Relaxed structures from a DFT study of these cases:
- Sc vacancy in Al2Sc (Fd-3m)
- interstitial Al in Al2Sc (Fd-3m)
- interstitial Sc in Al2Sc (Fd-3m)
- Al on Sc's site in Al2Sc (Fd-3m)
- Al vacancy in Al2Sc (Fd-3m)
- Sc on Al's site in Al2Sc (Fd-3m)

They can include metastable forms and reference structures, such as a clean host or a free molecule. Learned potentials proposed many of the starting structures, and made any amorphous part.

A periodic cell (Al129Sc63), relaxed in r2SCAN:
192
Lattice="0 -15.1148 0 -15.1148 0 0 0 0 -15.1148" pbc="T T T"
Sc -11.342 -15.097 -15.097
Sc -15.097 -11.342 -15.097
Sc -7.575 -11.33 -15.097
Sc -11.33 -7.575 -15.097
Al -14.179 -14.179 -14.179
Al -6.621 -14.165 -14.165
Al -12.296 -12.296 -14.19
Al -4.728 -12.281 -14.172
Al -10.376 -10.376 -14.19
Al -2.83 -10.391 -14.172
Al -8.493 -8.493 -14.179
Al -0.936 -8.508 -14.165
Al -14.165 -6.621 -14.165
Al -6.608 -6.608 -14.175
Al -12.281 -4.728 -14.172
Al -4.723 -4.723 -14.17
Al -10.391 -2.83 -14.172
Al -2.834 -2.834 -14.17
Al -8.508 -0.936 -14.165
Al -0.949 -0.949 -14.175
Sc -9.498 -13.174 -13.174
Sc -1.903 -13.231 -13.231
Sc -13.174 -9.498 -13.174
Sc -5.655 -9.441 -13.231
Sc -9.441 -5.655 -13.231
Sc -1.886 -5.672 -13.224
Sc -13.231 -1.903 -13.231
Sc -5.672 -1.886 -13.224
Al -12.296 -14.19 -12.296
Al -4.728 -14.172 -12.281
Al -14.19 -12.296 -12.296
Al -6.617 -12.278 -12.278
Al -8.483 -10.376 -12.296
Al -0.94 -10.394 -12.278
Al -10.376 -8.483 -12.296
Al -2.83 -8.5 -12.281
Al -12.278 -6.617 -12.278
Al -4.722 -6.612 -12.282
Al -14.172 -4.728 -12.281
Al -6.612 -4.722 -12.282
Al -8.5 -2.83 -12.281
Al -0.946 -2.835 -12.282
Al -10.394 -0.94 -12.278
Al -2.835 -0.946 -12.282
Sc -15.097 -15.097 -11.342
Sc -7.575 -15.097 -11.33
Al -11.336 -11.336 -11.336
Sc -3.779 -11.336 -11.336
Sc -15.097 -7.575 -11.33
Sc -7.575 -7.575 -11.342
Sc -11.336 -3.779 -11.336
Sc -3.779 -3.779 -11.336
Al -10.376 -14.19 -10.376
Al -2.83 -14.172 -10.391
Al -8.483 -12.296 -10.376
Al -0.94 -12.278 -10.394
Al -14.19 -10.376 -10.376
Al -6.617 -10.394 -10.394
Al -12.296 -8.483 -10.376
Al -4.728 -8.5 -10.391
Al -10.394 -6.617 -10.394
Al -2.835 -6.612 -10.391
Al -8.5 -4.728 -10.391
Al -0.946 -4.722 -10.391
Al -14.172 -2.83 -10.391
Al -6.612 -2.835 -10.391
Al -12.278 -0.94 -10.394
Al -4.722 -0.946 -10.391
Sc -13.174 -13.174 -9.498
Sc -9.498 -9.498 -9.498
Sc -5.655 -13.231 -9.441
Sc -1.903 -9.441 -9.441
Sc -13.231 -5.655 -9.441
Sc -5.672 -5.672 -9.448
Sc -9.441 -1.903 -9.441
Sc -1.886 -1.886 -9.448
Al -8.493 -14.179 -8.493
Al -0.936 -14.165 -8.508
Al -10.376 -12.296 -8.483
Al -2.83 -12.281 -8.5
Al -12.296 -10.376 -8.483
Al -4.728 -10.391 -8.5
Al -14.179 -8.493 -8.493
Al -6.621 -8.508 -8.508
Al -8.508 -6.621 -8.508
Al -0.949 -6.608 -8.497
Al -10.391 -4.728 -8.5
Al -2.834 -4.723 -8.502
Al -12.281 -2.83 -8.5
Al -4.723 -2.834 -8.502
Al -14.165 -0.936 -8.508
Al -6.608 -0.949 -8.497
Sc -11.33 -15.097 -7.575
Sc -15.097 -11.33 -7.575
Sc -7.575 -11.342 -7.575
Sc -11.342 -7.575 -7.575
Sc -3.782 -7.557 -7.557
Sc -7.557 -3.782 -7.557
Sc -0.001 -3.775 -7.557
Sc -3.775 -0.001 -7.557
Al -14.165 -14.165 -6.621
Al -6.608 -14.175 -6.608
Al -12.278 -12.278 -6.617
Al -4.722 -12.282 -6.612
Al -10.394 -10.394 -6.617
Al -2.835 -10.391 -6.612
Al -8.508 -8.508 -6.621
Al -0.949 -8.497 -6.608
Al -14.175 -6.608 -6.608
Al -6.617 -6.617 -6.617
Al -12.282 -4.722 -6.612
Al -4.724 -4.724 -6.615
Al -10.391 -2.835 -6.612
Al -2.833 -2.833 -6.615
Al -8.497 -0.949 -6.608
Al -0.94 -0.94 -6.617
Sc -9.441 -13.231 -5.655
Sc -1.886 -13.224 -5.672
Sc -13.231 -9.441 -5.655
Sc -5.672 -9.448 -5.672
Sc -9.448 -5.672 -5.672
Sc -1.895 -5.662 -5.662
Sc -13.224 -1.886 -5.672
Sc -5.662 -1.895 -5.662
Al -12.281 -14.172 -4.728
Al -4.723 -14.17 -4.723
Al -14.172 -12.281 -4.728
Al -6.612 -12.282 -4.722
Al -8.5 -10.391 -4.728
Al -0.946 -10.391 -4.722
Al -10.391 -8.5 -4.728
Al -2.834 -8.502 -4.723
Al -12.282 -6.612 -4.722
Al -4.724 -6.615 -4.724
Al -14.17 -4.723 -4.723
Al -6.615 -4.724 -4.724
Al -8.502 -2.834 -4.723
Al -0.943 -2.833 -4.724
Al -10.391 -0.946 -4.722
Al -2.833 -0.943 -4.724
Sc -11.336 -11.336 -3.779
Sc -3.779 -11.336 -3.779
Sc -7.557 -7.557 -3.782
Sc -0.001 -7.557 -3.775
Sc -11.336 -3.779 -3.779
Sc -3.779 -3.779 -3.779
Sc -7.557 -0.001 -3.775
Sc -0.001 -0.001 -3.782
Al -10.391 -14.172 -2.83
Al -2.834 -14.17 -2.834
Al -8.5 -12.281 -2.83
Al -0.946 -12.282 -2.835
Al -14.172 -10.391 -2.83
Al -6.612 -10.391 -2.835
Al -12.281 -8.5 -2.83
Al -4.723 -8.502 -2.834
Al -10.391 -6.612 -2.835
Al -2.833 -6.615 -2.833
Al -8.502 -4.723 -2.834
Al -0.943 -4.724 -2.833
Al -14.17 -2.834 -2.834
Al -6.615 -2.833 -2.833
Al -12.282 -0.946 -2.835
Al -4.724 -0.943 -2.833
Sc -13.231 -13.231 -1.903
Sc -5.672 -13.224 -1.886
Sc -9.441 -9.441 -1.903
Sc -1.886 -9.448 -1.886
Sc -13.224 -5.672 -1.886
Sc -5.662 -5.662 -1.895
Sc -9.448 -1.886 -1.886
Sc -1.895 -1.895 -1.895
Al -8.508 -14.165 -0.936
Al -0.949 -14.175 -0.949
Al -10.394 -12.278 -0.94
Al -2.835 -12.282 -0.946
Al -12.278 -10.394 -0.94
Al -4.722 -10.391 -0.946
Al -14.165 -8.508 -0.936
Al -6.608 -8.497 -0.949
Al -8.497 -6.608 -0.949
Al -0.94 -6.617 -0.94
Al -10.391 -4.722 -0.946
Al -2.833 -4.724 -0.943
Al -12.282 -2.835 -0.946
Al -4.724 -2.833 -0.943
Al -14.175 -0.949 -0.949
Al -6.617 -0.94 -0.94
Sc -3.775 -7.557 -0.001
Sc -7.557 -3.775 -0.001
Sc -0.001 -3.782 -0.001
Sc -3.782 -0.001 -0.001
